Relaxed crystal structures

Na3U4O12 (Im-3), relaxed in r2SCAN:
{"group": "Im-3", "cell": {"a": 8.261}, "sites": [["Na", "6b", 0, 0.5, 0.5], ["U", "8c", 0.25, 0.25, 0.25], ["O", "24g", 0, 0.207, 0.2972]]}

Rb3U4O12 (Im-3m), relaxed in r2SCAN:
{"group": "Im-3m", "cell": {"a": 8.573}, "sites": [["Rb", "6b", 0, 0.5, 0.5], ["U", "8c", 0.25, 0.25, 0.25], ["O", "24h", 0, 0.254, 0.254]]}
